Relaxed structures: amorphous SiO2/HfO2 with an oxide layer of 75% Y and 25% Ce

Each slab has the added oxide between SiO2 below and HfO2 above. Learned potentials melted, quenched and relaxed it. DFT then relaxed only its middle, for up to 12 steps.

A slab (Ce2Hf24O109Si24Y6), relaxed in r2SCAN:
165
Lattice="10.5 0 0 0 10.5 0 0 0 29" pbc="T T F"
O 1.267 0.123 5.12
O 0.49 7.967 5.225
O 6.557 0.323 5.315
O 2.345 2.781 5.292
O 3.813 0.568 5.432
O 9.202 10.196 5.361
O 9.549 5.747 5.613
O 5.148 8.707 5.721
Si 0.176 9.542 5.693
Si 2.338 1.19 5.75
O 1.743 5.409 5.778
O 7.135 4.186 5.939
O 4.388 4.452 6.006
Si 0.481 6.482 6.011
O 7.004 6.656 6.034
Si 5.132 10.328 5.978
Si 2.765 4.144 6.148
Si 7.849 10.387 6.246
Si 8.097 5.47 6.314
Si 6.256 7.944 6.653
Si 5.749 4.013 6.829
O 7.51 8.94 6.917
O 1.971 1.234 7.333
O 0.181 9.492 7.307
O 5.652 2.505 7.383
O 7.8 0.941 7.507
O 5.297 0.058 7.603
O 0.517 6.892 7.585
O 2.685 3.723 7.718
O 8.501 5.274 7.889
O 5.387 7.601 7.983
Si 6.307 1.23 8.155
O 5.978 4.854 8.22
Si 0.326 8.301 8.375
Si 2.272 2.344 8.463
Si 7.317 5.249 9.079
O 9.355 8.179 9.158
O 3.473 1.762 9.404
O 1.055 2.789 9.423
Si 5.688 7.641 9.559
O 6.202 1.493 9.706
O 7.023 6.7 9.737
O 1.097 8.333 9.839
O 6.072 9.12 10.12
O 4.38 7.123 10.287
Si 4.753 1.872 10.414
O 7.468 4.274 10.396
Si 10.104 8.064 10.6
O 4.849 3.366 10.925
Si 1.035 3.148 11.005
Y 3.953 5.296 11.144
O 9.966 6.622 11.312
O 10.186 3.972 11.354
O 4.75 0.593 11.466
Si 5.821 9.857 11.529
O 2.189 4.097 11.617
O 9.696 9.25 11.605
O 1.115 1.685 11.719
Si 6.979 4.355 11.982
O 7.263 10.329 12.098
O 5.938 5.581 12.235
Si 9.873 5.286 12.258
O 5.205 8.835 12.634
Si 8.762 10.09 12.628
O 6.568 2.989 12.837
O 8.321 4.958 12.771
O 9.387 1.063 12.911
Si 0.461 1.383 13.162
O 3.654 5.972 13.347
O 3.866 2.176 13.511
Hf 5.304 7.104 13.622
O 0.082 5.536 13.67
O 1.064 0.068 13.908
Si 5.433 2.403 13.895
Y 2.699 4.104 13.919
O 8.722 9.273 14.034
O 0.79 2.664 14.097
Ce 3.295 10.278 14.493
O 5.866 0.982 14.62
O 6.944 7.036 14.649
O 5.2 3.738 14.877
Y 8.731 5.748 15.048
O 4.817 8.505 15.195
O 2.189 8.773 15.475
Ce 6.949 9.679 15.484
Y 10.476 9.306 15.588
O 8.618 0.306 16.145
O 2.789 0.966 16.112
O 2.535 4.162 16.085
Y 0.842 2.893 16.237
O 9.263 7.584 16.247
O 7.281 4.28 16.313
Si 5.683 4.129 16.383
O 9.89 4.531 16.485
O 4.917 5.475 16.956
Y 3.678 7.885 17.146
O 5.035 2.984 17.428
O 4.864 9.853 17.549
O 10.015 2.269 17.876
O 7.402 9.4 17.877
O 10.085 9.545 17.88
Hf 8.667 4.061 17.997
Hf 3.349 4.353 18.006
O 2.389 6.127 17.986
Hf 3.362 0.68 18.087
O 7.515 2.347 18.113
O 2.229 2.544 18.106
O 7.805 6.022 18.144
O 2.315 9.483 18.056
Hf 8.72 7.825 18.177
Hf 8.747 0.669 18.306
O 5.062 7.643 19.01
O 10.279 4.392 19.306
O 10.242 7.524 19.381
Hf 5.977 9.53 19.368
O 4.892 0.943 19.492
Hf 6.038 2.633 19.45
O 4.931 4.43 19.488
Hf 1.118 6.038 19.549
Hf 6.221 6.049 19.483
Hf 0.936 9.436 19.502
Hf 0.789 2.481 19.554
O 10.172 0.71 19.796
O 7.418 0.574 19.917
O 2.186 0.739 19.909
O 7.454 4.209 19.924
O 2.248 4.27 19.939
O 7.43 7.846 19.954
O 2.143 7.785 20.065
O 1.03 2.506 21.602
O 6.276 2.512 21.607
O 1.021 6.01 21.606
O 6.273 6.006 21.592
O 1.023 9.5 21.608
O 6.276 9.501 21.601
O 3.554 2.504 21.801
O 8.802 2.508 21.795
O 3.547 6.006 21.794
O 8.8 6.008 21.805
O 3.551 9.504 21.795
O 8.801 9.509 21.808
Hf 2.438 0.754 22.087
Hf 7.689 0.758 22.091
Hf 2.437 4.255 22.085
Hf 7.686 4.258 22.086
Hf 2.433 7.755 22.089
Hf 7.688 7.757 22.086
Hf 5.022 2.505 23.19
Hf 10.273 2.508 23.184
Hf 5.024 6.005 23.177
Hf 10.271 6.007 23.193
Hf 5.022 9.502 23.183
Hf 10.274 9.507 23.195
O 1.067 0.757 23.557
O 3.876 0.753 23.614
O 6.315 0.755 23.558
O 9.127 0.764 23.619
O 1.066 4.259 23.557
O 3.875 4.257 23.611
O 6.316 4.262 23.558
O 9.124 4.256 23.614
O 1.065 7.758 23.567
O 3.875 7.755 23.61
O 6.315 7.752 23.553
O 9.123 7.758 23.619

A slab (Ce2Hf24O109Si24Y6), relaxed in r2SCAN:
165
Lattice="10.5 0 0 0 10.5 0 0 0 29" pbc="T T F"
O 7.506 3.908 5.084
O 5.923 6.235 5.274
O 10.264 2.8 5.362
Si 6.281 4.722 5.846
Si 8.931 3.667 5.871
O 4.933 3.802 5.918
O 3.517 6.931 5.903
O 5.306 8.948 5.916
O 1.143 0.468 5.992
O 2.437 2.69 5.998
Si 5.055 7.336 6.14
O 4.754 1.205 6.21
O 9.44 5.187 6.181
Si 0.943 2.064 6.277
O 1.452 8.335 6.398
Si 3.985 2.627 6.547
O 1.377 5.684 6.723
Si 2.263 7.018 6.906
Si 4.836 10.209 6.875
Si 1.723 9.815 6.977
O 8.547 2.899 7.253
O 6.855 5.044 7.335
O 3.308 9.922 7.302
Si 10.419 5.594 7.402
O 5.298 7.05 7.727
O 0.447 2.175 7.847
O 3.798 2.827 8.151
O 10.167 6.987 8.178
O 5.816 10.239 8.18
Si 6.586 6.3 8.319
Si 9.658 3 8.432
O 7.691 7.498 8.384
O 1.031 9.946 8.399
O 2.628 7.058 8.487
O 10.247 4.505 8.584
Si 9.074 7.573 9.205
Si 4.284 2.253 9.634
Si 5.483 0.255 9.653
O 5.907 1.849 9.726
O 9.552 9.011 9.718
O 3.872 0.643 9.794
O 9.134 2.306 9.765
O 6.426 5.723 9.805
Si 0.54 9.658 9.889
Si 2.631 7.354 10.089
O 4.197 7.787 10.362
O 1.651 8.633 10.503
O 8.809 6.727 10.552
O 6.038 9.655 10.693
O 0.192 0.409 10.894
O 3.926 2.993 11.04
O 2.217 6.124 11.012
Si 10.043 1.942 11.065
Si 7.412 6.064 11.058
O 0.733 2.974 11.201
Si 5.334 8.333 11.335
O 6.517 7.265 11.845
O 7.815 4.805 11.858
Y 1.489 4.559 12.266
O 9.035 1.891 12.351
Si 4.388 2.763 12.646
O 4.699 8.67 12.765
O 4.814 1.138 13.043
O 5.667 3.567 13.09
Y 9.219 0.007 13.413
O 3.032 3.265 13.428
O 0.685 9.46 13.441
Y 7.743 3.649 13.534
O 7.071 9.991 13.523
O 10.246 4.862 13.597
Ce 3.006 9.399 14.021
Si 5.857 0.397 14.096
Y 6.218 7.737 14.304
O 2.579 0.656 14.608
O 7.543 5.966 14.573
O 1.469 7.322 14.684
O 9.315 8.192 14.701
Si 0.383 8.559 14.764
O 9.315 1.192 15.149
O 6.522 1.603 15.059
O 4.224 7.397 15.106
O 5.116 9.856 15.127
Ce 9.572 5.869 15.24
Y 2.744 2.599 15.606
O 8.652 3.726 15.677
O 0.854 9.404 16.035
Si 9.577 2.425 16.116
O 3.923 4.596 16.12
Hf 2.82 6.382 16.098
O 1.113 5.268 16.203
O 0.637 2.766 16.356
O 4.376 1.446 16.618
Si 5.949 1.595 16.584
O 6.247 2.923 17.498
O 2.671 7.974 17.486
O 6.52 0.423 17.615
O 9.01 2.397 17.666
O 6.386 8.223 17.683
Y 4.443 9.513 17.68
O 9.559 7.957 17.765
O 2.712 3.031 17.909
O 9.588 5.182 17.892
O 2.497 0.14 17.955
Hf 1.041 4.261 18.032
O 6.232 5.391 17.955
Hf 0.896 9.377 18.037
O 9.684 10.489 18.017
Hf 4.452 4.253 18.113
O 2.76 5.536 18.082
Hf 7.873 4.122 18.231
Hf 8.025 9.256 18.268
O 0.738 2.674 19.348
Hf 9.637 1.444 19.424
Hf 2.641 1.532 19.364
Hf 9.692 6.71 19.386
Hf 6.17 6.878 19.368
O 4.459 8.02 19.438
Hf 6.146 1.548 19.501
O 4.537 2.76 19.542
Hf 2.753 6.973 19.472
O 0.954 7.956 19.532
O 7.811 2.76 19.731
O 4.497 0.236 19.752
O 0.881 5.415 19.809
O 7.955 5.434 19.848
O 7.951 7.943 19.758
O 7.842 0.137 19.861
O 0.9 0.209 19.901
O 4.47 5.488 19.856
O 2.67 1.336 21.53
O 6.17 1.34 21.53
O 9.671 1.335 21.532
O 2.669 6.584 21.514
O 6.166 6.588 21.514
O 9.672 6.584 21.517
O 2.67 4.054 21.715
O 6.171 4.059 21.717
O 9.674 4.054 21.713
O 2.669 9.309 21.722
O 6.171 9.313 21.725
O 9.669 9.309 21.721
Hf 0.922 5.171 21.996
Hf 4.42 5.17 21.996
Hf 7.923 5.17 21.994
Hf 0.92 10.423 22.013
Hf 4.42 10.423 22.012
Hf 7.921 10.424 22.015
Hf 2.67 2.586 23.113
Hf 6.172 2.588 23.112
Hf 9.672 2.588 23.112
Hf 2.669 7.83 23.103
Hf 6.169 7.831 23.103
Hf 9.669 7.832 23.105
O 0.923 1.289 23.489
O 4.421 1.289 23.488
O 7.921 1.291 23.489
O 0.92 3.733 23.531
O 4.419 3.731 23.529
O 7.923 3.733 23.527
O 0.923 6.535 23.473
O 4.418 6.533 23.471
O 7.918 6.536 23.467
O 0.918 8.976 23.535
O 4.418 8.975 23.533
O 7.92 8.976 23.536

A slab (Ce2Hf24O109Si24Y6), relaxed in r2SCAN:
165
Lattice="10.5 0 0 0 10.5 0 0 0 29" pbc="T T F"
O 0.204 5.249 5.056
O 2.096 7.242 5.19
O 9.776 2.42 5.311
O 10 7.893 5.412
O 7.37 8.236 5.395
O 7.091 1.838 5.457
O 4.869 7.239 5.526
O 8.949 10.359 5.52
Si 0.604 6.722 5.677
Si 8.625 1.405 5.943
Si 10.411 3.842 5.893
Si 3.409 7.758 6.034
Si 8.78 8.806 5.993
O 4.255 3.054 6.061
O 3.461 9.398 6.059
Si 6.324 7.329 6.247
Si 5.748 2.313 6.344
O 7.015 5.874 6.436
O 1.421 3.504 6.476
O 9.135 4.276 6.806
O 5.224 0.851 6.865
Si 2.862 2.906 6.983
Si 3.783 0.12 7.09
O 2.651 1.291 7.052
O 6.499 3.457 7.216
Si 7.624 4.631 7.26
O 0.657 6.54 7.294
O 3.221 7.095 7.512
O 8.755 1.414 7.586
O 8.639 8.682 7.642
O 6.136 8.044 7.711
Si 1.826 6.92 8.336
O 3.176 3.6 8.441
Si 7.291 8.768 8.601
O 3.758 9.966 8.551
O 7.843 4.937 8.824
O 7.026 10.352 8.849
Si 8.112 1.115 9.034
O 1.647 8.326 9.125
O 1.836 5.623 9.368
O 7.3 2.378 9.63
Si 2.564 9.601 9.596
Si 2.276 4.089 9.707
O 1.577 0.372 9.791
O 9.507 1.016 9.892
O 7.538 8.045 9.994
Si 7.37 3.965 10.066
O 1.073 2.986 10.172
Si 0.483 1.369 10.445
O 5.835 4.395 10.449
O 3.206 4.088 11.046
O 3.301 9.209 10.958
O 8.376 4.126 11.301
Si 4.744 4.306 11.623
Si 7.363 8.5 11.568
O 5.929 9.315 11.623
O 8.519 9.531 12
O 0.433 1.265 12.058
Si 4.407 9.436 12.111
O 7.403 7.138 12.403
O 5.081 2.938 12.46
O 4.729 5.655 12.491
O 4.124 0.409 12.736
O 0.678 5.505 12.699
Y 1.037 3.246 12.842
Y 8.769 5.554 12.814
O 4.138 8.251 13.164
Si 4.241 1.889 13.422
Y 9.938 9.743 13.508
Si 4.325 6.719 13.655
O 2.808 2.502 13.78
Si 1.268 6.424 13.905
O 0.777 7.961 13.851
O 9.695 3.589 13.99
O 7.228 4.532 13.982
Ce 7.557 2.623 14.147
O 2.859 6.216 14.143
O 5.291 1.675 14.661
O 8.665 8.118 14.683
O 9.029 0.876 14.796
O 5.414 6.783 14.834
O 0.574 5.853 15.307
Hf 7.069 7.482 15.623
O 0.227 9.922 15.868
Y 10.32 7.789 16.116
Y 5.072 0.125 16.172
Si 9.916 0.795 16.201
Y 9.843 4.172 16.153
O 7.886 2.792 16.259
O 6.834 9.356 16.316
O 3.332 9.454 16.27
O 0.302 2.16 16.417
O 8.226 6.024 16.402
O 9.041 0.57 17.628
O 3.856 0.925 17.842
O 3.59 4.338 18.039
O 0.964 4.471 17.987
O 6.452 7.573 18.046
O 1.144 7.7 18.009
O 8.992 7.933 17.961
Hf 2.595 9.378 18.035
O 6.426 0.769 18.096
Ce 2.322 2.481 18.06
O 3.668 7.515 18.107
O 1.285 0.518 18.244
O 6.403 4.24 18.203
O 8.899 4.212 18.181
Hf 7.626 2.534 18.283
Hf 7.612 9.462 18.317
Hf 7.695 5.911 18.441
Hf 2.47 5.971 18.546
Hf 10.344 0.661 19.642
Hf 5 0.81 19.628
Hf 4.972 4.201 19.646
Hf 5.041 7.675 19.608
Hf 10.295 7.839 19.637
O 3.944 9.52 19.585
O 9.124 2.32 19.675
Hf 10.28 4.224 19.662
O 3.844 2.48 19.832
O 9.163 6.061 19.823
O 9.086 9.581 19.812
O 1.112 2.549 20.014
O 3.863 5.935 20.021
O 6.418 9.413 20.007
O 6.388 2.465 20.068
O 1.154 5.982 20.104
O 6.392 5.988 20.098
O 1.126 9.38 20.126
O 10.49 4.217 21.749
O 5.239 0.717 21.753
O 10.491 0.718 21.752
O 5.239 4.218 21.754
O 5.24 7.716 21.75
O 10.489 7.723 21.751
O 2.519 0.722 21.946
O 2.518 4.221 21.948
O 7.766 4.214 21.948
O 2.518 7.723 21.943
O 7.768 7.719 21.949
O 7.769 0.715 21.951
Hf 1.404 2.471 22.234
Hf 6.653 2.465 22.237
Hf 1.404 5.972 22.231
Hf 6.654 5.966 22.236
Hf 1.401 9.472 22.232
Hf 6.653 9.467 22.237
Hf 3.987 0.718 23.337
Hf 9.241 0.716 23.339
Hf 3.99 4.219 23.339
Hf 9.241 4.216 23.335
Hf 3.987 7.72 23.334
Hf 9.24 7.719 23.337
O 0.035 2.47 23.707
O 5.284 2.467 23.711
O 0.036 5.971 23.704
O 5.286 5.971 23.71
O 0.032 9.472 23.707
O 5.278 9.467 23.705
O 2.842 2.471 23.763
O 8.094 2.467 23.765
O 2.844 5.972 23.758
O 8.096 5.966 23.759
O 2.837 9.471 23.762
O 8.089 9.468 23.77

A slab (Ce2Hf24O109Si24Y6), relaxed in r2SCAN:
165
Lattice="10.5 0 0 0 10.5 0 0 0 29" pbc="T T F"
O 7.592 0.254 5.198
O 5.003 0.852 5.188
O 8.409 8.034 5.203
O 10.147 10.115 5.424
O 2.281 0.068 5.474
O 4.732 4.597 5.638
O 7.334 5.437 5.575
O 6.743 2.852 5.743
Si 8.635 9.6 5.725
Si 6.46 1.243 5.858
O 3.147 2.494 5.941
O 2.041 4.934 5.911
Si 3.574 0.929 5.986
O 9.927 5.965 6.008
Si 8.407 6.592 6.033
Si 6.264 4.363 6.193
Si 3.355 4.049 6.326
Si 0.918 10.482 6.372
Si 0.693 5.272 6.779
O 0.814 1.424 7.095
O 8.428 9.501 7.335
O 0.218 3.897 7.444
O 3.861 0.274 7.462
O 6.341 0.931 7.451
O 7.872 6.981 7.526
O 5.873 8.886 7.642
O 0.94 9.397 7.576
O 6.105 4.55 7.825
O 3.555 4.084 7.952
O 1.153 6.205 8.007
Si 7.405 8.448 8.03
Si 5.293 10.36 8.103
Si 0.314 2.493 8.185
O 9.287 2.164 8.578
Si 4.897 4.13 8.865
Si 0.48 9.536 9.145
O 5.246 2.611 9.392
O 9.535 10.225 9.39
O 1.282 2.479 9.47
Si 0.822 6.535 9.55
O 7.587 8.498 9.647
O 0.292 8.043 9.672
O 5.011 10.311 9.661
Si 9.05 1.175 9.843
O 10.139 5.536 10.076
O 1.476 10.444 10.05
O 4.794 5.031 10.19
O 7.521 1.317 10.277
Si 6.249 2.268 10.616
Si 1.216 1.425 10.73
O 2.032 6.453 10.656
O 6.713 6.498 10.929
O 10.044 1.486 11.135
Si 7.237 8.003 11.147
O 6.771 3.679 11.177
Si 5.043 10.324 11.245
Si 5.967 5.126 11.358
Si 10.098 5.1 11.638
O 5.479 1.325 11.71
O 6.158 9.197 11.674
O 2.197 1.744 11.909
O 0.445 3.808 12.001
O 3.732 9.925 12.022
Si 1.848 6.682 12.283
O 8.688 4.869 12.353
O 0.238 6.368 12.524
O 8.145 8.034 12.485
O 2.073 8.175 12.825
O 5.496 5.179 12.855
O 2.737 5.653 13.126
Y 2.196 3.421 13.243
Y 9.192 2.645 13.399
Si 3.283 9.115 13.356
O 4.555 8.268 13.901
Y 6.763 9.256 13.931
O 8.095 0.781 14.187
Ce 8.758 6.273 14.191
Y 4.592 6.024 14.546
O 2.787 10.128 14.492
O 0.525 2.893 14.553
O 8.345 4.168 14.812
O 6.813 7.176 14.847
O 3.304 3.91 15.094
O 9.62 7.585 15.491
O 0.118 0.121 15.732
O 5.752 3.993 15.729
Si 4.349 3.273 16.136
O 6.538 9.729 16.106
O 4.551 1.673 16.158
Hf 1.913 10.398 16.229
Y 8.648 0.38 16.258
O 0.41 5.359 16.282
Hf 0.576 3.38 16.524
Hf 7.531 3.766 16.624
O 9.284 2.664 16.822
O 4.681 6.531 16.81
O 1.928 1.857 16.994
Y 6.712 7.633 16.995
O 7.877 5.711 17.212
Hf 0.087 7.117 17.225
O 1.55 8.549 17.151
Hf 5.369 0.381 17.448
O 7.146 1.587 17.484
O 3.91 3.799 17.636
O 8.952 8.699 17.726
O 3.444 10.173 17.747
O 2.158 6.146 18.311
Hf 4.11 5.656 18.458
O 6.661 3.941 18.551
O 5.987 9.201 18.627
O 0.945 3.553 18.699
O 9.852 5.797 18.827
O 0.623 10.392 19.034
Ce 2.689 2.135 19.08
O 5.263 1.49 19.193
O 5.952 6.465 19.154
Hf 2.187 9.108 19.175
Hf 7.889 5.511 19.309
Hf 7.118 2.152 19.5
Hf 9.548 9.266 19.505
O 0.56 7.848 19.556
Hf 1.106 5.275 19.673
O 8.338 0.425 20.031
O 3.738 7.651 19.971
O 3.031 0.272 20.148
O 3.089 4.207 20.055
O 8.053 7.557 20.115
O 8.444 3.774 20.165
Hf 5.805 8.188 20.175
O 1.791 2.166 21.701
O 7.04 2.169 21.712
O 1.788 5.67 21.705
O 7.036 5.672 21.718
O 1.787 9.161 21.701
O 7.034 9.165 21.714
O 4.32 2.165 21.902
O 9.567 2.167 21.906
O 4.319 5.665 21.899
O 9.565 5.667 21.906
O 4.316 9.163 21.907
O 9.563 9.162 21.91
Hf 3.206 0.414 22.184
Hf 8.455 0.415 22.196
Hf 3.205 3.915 22.184
Hf 8.453 3.916 22.199
Hf 3.202 7.413 22.187
Hf 8.449 7.415 22.2
Hf 0.545 2.163 23.289
Hf 5.79 2.164 23.296
Hf 0.539 5.664 23.292
Hf 5.784 5.664 23.299
Hf 0.543 9.161 23.291
Hf 5.788 9.163 23.299
O 1.838 0.411 23.655
O 4.643 0.416 23.718
O 7.085 0.416 23.667
O 9.898 0.415 23.718
O 1.838 3.91 23.658
O 4.641 3.917 23.715
O 7.084 3.912 23.673
O 9.897 3.917 23.72
O 1.838 7.417 23.665
O 4.641 7.411 23.718
O 7.084 7.419 23.679
O 9.896 7.412 23.723

A slab (Ce2Hf24O109Si24Y6), relaxed in r2SCAN:
165
Lattice="10.5 0 0 0 10.5 0 0 0 29" pbc="T T F"
O 1.678 7.81 5.049
O 2.26 10.498 5.281
O 1.025 2.388 5.491
O 1.518 5.007 5.546
O 9.948 6.637 5.514
O 4.038 8.484 5.701
O 7.526 5.428 5.82
Si 1.042 6.544 5.83
Si 2.509 8.99 5.807
O 3.497 2.172 6.146
Si 2.102 1.363 6.157
O 5.747 3.474 6.221
O 9.637 4.157 6.239
O 5.216 6.1 6.181
O 5.687 0.768 6.307
Si 0.705 3.779 6.266
Si 9.001 5.64 6.368
Si 6.244 4.941 6.667
Si 4.938 7.596 6.709
Si 4.978 2.168 6.761
O 6.199 8.6 6.981
O 1.365 6.654 7.429
O 2.074 9.091 7.359
Si 6.011 10.142 7.448
O 1.629 1.094 7.705
O 0.963 3.523 7.868
O 8.922 6.267 7.86
O 7.383 0.137 8.116
O 4.189 7.248 8.077
O 9.574 1.588 8.165
O 6.573 4.87 8.274
O 4.911 2.234 8.404
Si 1.471 7.997 8.355
Si 0.591 2.062 8.508
O 4.709 10.22 8.474
O 10.448 8.305 8.782
Si 8.236 1.189 8.984
O 7.433 2.567 9.247
Si 9.554 6.863 9.217
Si 4.602 1.012 9.472
Si 6.704 3.975 9.621
Si 3.921 7.376 9.685
O 2.348 7.954 9.719
O 10.233 5.573 10.012
O 0.846 1.919 10.078
O 3.179 1.004 10.19
O 3.904 5.884 10.166
O 8.782 0.675 10.433
O 2.882 3.598 10.388
O 7.8 4.852 10.401
O 8.712 7.595 10.41
O 5.711 1.001 10.636
O 5.445 3.875 10.605
O 4.932 8.243 10.61
Si 2.279 2.198 10.858
Si 4.01 4.561 11.086
Si 9.237 4.747 11.085
Ce 0.173 9.468 11.373
O 9.485 3.199 11.483
Si 8.956 1.678 11.782
Si 8.48 7.209 12.039
Si 5.587 8.264 12.135
Si 6.105 0.819 12.207
O 6.902 7.278 12.251
O 7.487 1.671 12.435
O 2.066 2.107 12.398
O 9.112 5.734 12.362
O 6.307 9.721 12.377
O 1.653 9.722 12.483
O 10.021 0.785 12.571
O 3.773 4.876 12.601
O 9.456 8.249 12.794
O 5.058 1.38 13.266
O 4.59 7.877 13.293
Hf 1.326 1.007 13.898
Y 3.903 6.084 14.46
O 5.755 5.416 14.811
O 3.024 0.979 14.9
Si 4.641 1.181 14.854
O 0.141 2.112 14.906
O 8.369 9.726 15.247
O 0.69 10.011 15.158
Y 10.072 8.088 15.396
O 5.085 10.223 15.416
Ce 6.492 8.394 15.504
Hf 9.421 0.81 15.833
O 5.109 2.416 15.754
O 8.143 7.065 15.786
O 1.575 7.392 15.911
Y 6.688 4.008 16.029
O 4.497 7.586 16.068
Y 2.872 9.302 16.068
O 8.124 2.207 16.204
O 10.109 8.364 17.638
O 6.426 8.367 17.711
O 2.757 0.389 17.813
O 9.913 0.543 17.771
O 6.327 5.691 17.821
O 2.787 3.07 17.922
O 10.134 5.75 17.949
O 6.533 3.156 18.006
O 3.029 5.816 17.958
O 2.977 8.336 17.999
O 6.608 0.568 18.065
Y 4.685 1.857 18.11
O 10.009 3.004 18.086
Y 8.271 7.02 18.115
Hf 1.262 7.045 18.17
Hf 4.704 7.084 18.209
Hf 1.22 1.966 18.423
Hf 8.164 1.954 18.408
Hf 9.97 9.663 19.433
Hf 2.978 4.455 19.495
Hf 9.986 4.484 19.539
Hf 2.977 9.711 19.528
Hf 6.487 9.704 19.482
Hf 6.426 4.51 19.555
O 8.255 8.633 19.61
O 4.694 3.384 19.714
O 1.166 8.543 19.664
O 4.775 8.551 19.65
O 8.2 3.36 19.838
O 4.639 0.542 19.931
O 1.194 0.593 19.932
O 1.24 3.319 19.902
O 1.264 5.86 19.936
O 8.354 0.625 19.971
O 8.213 5.823 19.957
O 4.752 5.902 19.953
O 2.978 4.706 21.633
O 6.48 4.706 21.635
O 9.98 4.708 21.637
O 2.98 9.956 21.622
O 6.477 9.959 21.623
O 9.98 9.962 21.621
O 2.979 1.983 21.817
O 6.479 1.983 21.82
O 9.979 1.987 21.818
O 2.98 7.23 21.828
O 6.48 7.231 21.826
O 9.98 7.233 21.817
Hf 1.228 0.868 22.104
Hf 4.728 0.867 22.103
Hf 8.229 0.869 22.103
Hf 1.229 6.116 22.117
Hf 4.729 6.116 22.118
Hf 8.23 6.115 22.119
Hf 2.979 3.449 23.213
Hf 6.479 3.448 23.215
Hf 9.98 3.449 23.216
Hf 2.98 8.705 23.209
Hf 6.481 8.705 23.209
Hf 9.98 8.703 23.204
O 1.229 2.299 23.635
O 4.728 2.3 23.633
O 8.229 2.3 23.637
O 1.23 4.742 23.589
O 4.728 4.742 23.588
O 8.228 4.742 23.591
O 1.225 7.555 23.639
O 4.73 7.555 23.642
O 8.233 7.556 23.639
O 1.228 9.995 23.575
O 4.727 9.996 23.576
O 8.226 9.995 23.572

A slab (Ce2Hf24O109Si24Y6), relaxed in r2SCAN:
165
Lattice="10.5 0 0 0 10.5 0 0 0 29" pbc="T T F"
O 0.426 2.668 5.195
O 3.056 2.138 5.318
O 5.72 2.302 5.26
O 8.345 2.953 5.348
O 6.562 4.777 5.826
Si 6.883 3.196 5.956
Si 4.426 1.811 6.108
Si 9.728 3.36 6.056
Si 1.737 2.535 6.151
O 10.031 4.957 6.181
O 4.343 6.039 6.15
O 3.531 8.483 6.229
O 1.696 6.511 6.329
O 4.562 0.267 6.485
Si 3.181 6.99 6.73
O 1.871 3.975 6.92
Si 5.746 5.693 6.875
Si 0.891 5.282 7.021
O 1.403 1.349 7.227
O 6.633 6.939 7.363
Si 4.098 9.515 7.351
O 4.299 2.592 7.532
O 6.863 2.815 7.55
O 9.836 2.84 7.61
O 9.449 0.381 8.085
Si 0.095 1.511 8.183
O 5.412 4.876 8.236
O 5.341 8.984 8.241
Si 5.512 3.273 8.35
O 3.284 7.019 8.365
O 7.892 8.933 8.412
O 2.936 9.624 8.503
O 0.522 5.616 8.559
Si 6.588 8.017 8.567
Si 9.121 9.615 9.116
O 10.091 8.27 9.239
Si 2.985 8.254 9.406
O 0.747 1.592 9.66
Si 0.349 6.875 9.665
O 5.567 2.901 9.882
O 6.489 7.157 9.938
O 1.735 7.604 10.208
O 8.581 10.238 10.517
O 5.859 0.088 10.552
O 3.308 0.994 10.703
O 3.872 8.789 10.656
Si 1.664 1.199 10.968
O 10.309 6.138 11.012
Si 4.368 10.338 11.146
Si 6.13 6.219 11.216
Si 7.298 0.371 11.302
Si 6.285 3.144 11.307
O 6.875 4.726 11.347
O 4.546 5.863 11.291
O 7.483 2.009 11.407
O 1.238 10.277 11.54
O 1.44 2.476 11.976
O 2.165 5.647 12.179
Si 0.589 5.865 12.437
O 5.233 2.836 12.453
O 6.529 7.071 12.532
Si 3.692 5.864 12.682
Y 2.221 8.762 12.651
O 4.355 9.958 12.728
O 7.15 10.209 12.766
O 10.475 4.495 13.106
Si 0.529 2.885 13.268
O 0.5 7.258 13.285
O 3.841 7.324 13.414
O 9.843 1.835 13.519
Hf 5.773 8.721 13.818
O 4.115 4.878 13.862
Ce 7.791 5.678 14.132
O 8.73 7.658 14.152
O 1.046 9.408 14.298
O 7.131 3.53 14.377
Y 7.843 1.058 14.511
Hf 5.224 3.173 14.455
Si 10.186 8.448 14.49
O 1.482 2.771 14.622
O 5.399 1.366 15.222
O 6.301 6.976 15.16
O 6.833 9.667 15.245
O 9.33 9.805 15.165
Y 0.444 0.806 15.426
O 4.435 8.933 15.362
O 1.878 5.896 15.73
Y 4.099 6.717 15.809
O 9.075 2.029 16.047
O 8.566 5.377 16.034
O 10.402 7.693 15.956
O 4.746 4.141 16.159
Y 2.267 3.865 16.41
Y 8.041 8.152 16.463
Hf 5.338 10.342 16.631
Si 1.128 6.961 16.705
O 2.368 7.997 16.98
Hf 8.867 3.611 17.087
O 0.986 0.847 17.448
O 0.359 3.942 17.454
O 6.845 0.781 17.63
O 6.236 8.687 17.568
O 3.722 5.624 17.821
O 3.801 0.093 18.044
O 3.377 2.899 18.001
O 7.061 3.62 17.974
O 0.438 6.447 18.067
Hf 5.117 4.014 18.243
Hf 2.522 9.024 18.724
O 0.36 9.128 18.735
O 9.377 2.475 18.948
O 8.334 7.848 18.977
Hf 0.182 0.696 19.224
O 4.418 7.996 19.241
Hf 3.379 1.583 19.472
Ce 7.249 1.609 19.49
Hf 0.322 3.971 19.508
Hf 6.415 8.489 19.522
O 5.205 2.457 19.63
Hf 3.507 6.263 19.688
Hf 10.254 7.401 19.676
O 1.464 2.279 19.769
O 8.855 0.093 20.04
O 5.253 5.23 19.955
O 9.389 5.318 19.999
O 1.924 7.555 19.953
O 5.761 10.269 20.048
O 1.957 4.969 20.08
O 2.06 10.477 20.059
O 0.165 3.622 21.686
O 3.667 3.622 21.683
O 7.175 3.62 21.687
O 0.164 8.873 21.676
O 3.666 8.874 21.676
O 7.17 8.869 21.678
O 0.164 0.9 21.87
O 3.668 0.9 21.872
O 7.168 0.897 21.867
O 0.163 6.147 21.878
O 3.664 6.146 21.88
O 7.167 6.146 21.879
Hf 1.912 5.033 22.169
Hf 5.415 5.034 22.17
Hf 8.915 5.029 22.173
Hf 1.914 10.286 22.156
Hf 5.416 10.283 22.16
Hf 8.916 10.28 22.156
Hf 0.164 2.365 23.266
Hf 3.667 2.369 23.265
Hf 7.168 2.362 23.265
Hf 0.163 7.621 23.262
Hf 3.663 7.622 23.263
Hf 7.166 7.619 23.265
O 1.917 3.66 23.64
O 5.415 3.66 23.64
O 8.916 3.657 23.648
O 1.912 8.913 23.628
O 5.411 8.915 23.634
O 8.915 8.912 23.634
O 1.915 1.218 23.685
O 5.42 1.218 23.688
O 8.914 1.213 23.686
O 1.912 6.472 23.693
O 5.415 6.474 23.692
O 8.913 6.47 23.695
